Relaxed surfaces of LaNiGe (I41md)

Miller indices refer to the conventional cell with roughly a = 4.2 Å, c = 14.3 Å. A slab's termination, or an adsorbate's site, needn't be the most stable one. Unless it was free, the lattice is the bulk crystal's, which may come from another functional.

A (112) slab (6 Ge, 6 La and 6 Ni atoms), relaxed in RPBE with the first 6 atoms held:
18
Lattice="6.0266 0 0 0 7.8519 0 0 0 22.1427" pbc="T T F"
Ge 1.507 0.52 10.603
Ge 3.013 4.446 10.603
La 4.52 1.598 11.051
La 0 5.524 11.051
Ni 1.507 2.776 11.54
Ni 3.013 6.702 11.54
Ge 4.47 1.738 7.924
Ge 0.05 5.664 7.924
La 1.502 2.765 8.327
La 3.018 6.691 8.327
Ni 6.009 0.066 8.704
Ni 4.538 3.992 8.704
Ge 0.188 3.334 13.499
Ge 4.332 7.26 13.499
La 1.391 0.429 13.729
La 3.129 4.355 13.729
Ni 4.528 1.732 13.907
Ni 6.018 5.658 13.907

A (112) slab (6 Ge, 6 La and 6 Ni atoms), relaxed in RPBE with the first 10 atoms held:
18
Lattice="6.0266 0 0 0 7.8519 0 0 0 22.1427" pbc="T T F"
Ge 4.47 1.738 6.674
Ge 0.05 5.664 6.674
La 1.502 2.765 7.077
La 3.018 6.691 7.077
Ni 6.009 0.066 7.454
Ni 4.538 3.992 7.454
Ge 1.507 0.52 9.353
Ge 3.013 4.446 9.353
La 4.52 1.598 9.801
La 0 5.524 9.801
Ni 1.597 2.729 10.378
Ni 2.923 6.655 10.378
Ge 0.191 3.338 12.253
Ge 4.329 7.264 12.253
La 1.379 0.423 12.501
La 3.141 4.349 12.501
Ni 4.527 1.736 12.646
Ni 6.019 5.662 12.646

A (112) slab with C added as an adsorbate (1 C, 6 Ge, 6 La and 6 Ni atoms), relaxed in RPBE with the first 10 atoms held:
19
Lattice="6.0266 0 0 0 7.8519 0 0 0 22.1427" pbc="T T F"
Ni 4.528 1.732 6.986
Ni 6.018 5.658 6.986
La 1.391 0.429 7.163
La 3.129 4.355 7.163
Ge 0.188 3.334 7.394
Ge 4.332 7.26 7.394
Ni 1.507 2.776 9.353
Ni 3.013 6.702 9.353
La 4.52 1.598 9.842
La 0 5.524 9.842
Ge 1.545 0.538 10.362
Ge 3.001 4.454 10.378
Ni 5.885 7.802 12.089
Ni 4.631 4.134 12.248
C 5.353 6.04 12.346
La 1.631 2.67 12.582
La 2.921 6.737 12.609
Ge 4.574 1.786 12.943
Ge 0.173 5.132 13.817

A (112) slab with C added as an adsorbate (1 C, 6 Ge, 6 La and 6 Ni atoms), relaxed in RPBE with the first 10 atoms held:
19
Lattice="6.0266 0 0 0 7.8519 0 0 0 22.1427" pbc="T T F"
Ni 4.528 1.732 6.986
Ni 6.018 5.658 6.986
La 1.391 0.429 7.163
La 3.129 4.355 7.163
Ge 0.188 3.334 7.394
Ge 4.332 7.26 7.394
Ni 1.507 2.776 9.353
Ni 3.013 6.702 9.353
La 4.52 1.598 9.842
La 0 5.524 9.842
Ge 1.579 0.501 10.312
Ge 2.968 4.452 10.377
Ni 0.127 7.695 12.072
Ni 4.476 4.231 12.225
La 1.03 2.721 12.543
C 4.887 0.996 12.554
La 3.115 6.821 12.668
Ge 0.206 5.607 13.06
Ge 3.908 2.303 13.472

A (112) slab with C added as an adsorbate (1 C, 6 Ge, 6 La and 6 Ni atoms), relaxed in RPBE with the first 10 atoms held:
19
Lattice="6.0266 0 0 0 7.8519 0 0 0 22.1427" pbc="T T F"
Ge 4.47 1.738 6.674
Ge 0.05 5.664 6.674
La 1.502 2.765 7.077
La 3.018 6.691 7.077
Ni 6.009 0.066 7.454
Ni 4.538 3.992 7.454
Ge 1.507 0.52 9.353
Ge 3.013 4.446 9.353
La 4.52 1.598 9.801
La 0 5.524 9.801
Ni 2.984 6.614 10.357
Ni 1.725 2.709 10.472
C 2.815 2.291 11.903
Ge 4.457 7.277 12.212
Ge 0.094 3.266 12.257
La 1.419 0.368 12.597
Ni 4.375 1.75 12.634
La 3.029 4.575 12.699
Ni 6.015 5.554 12.7
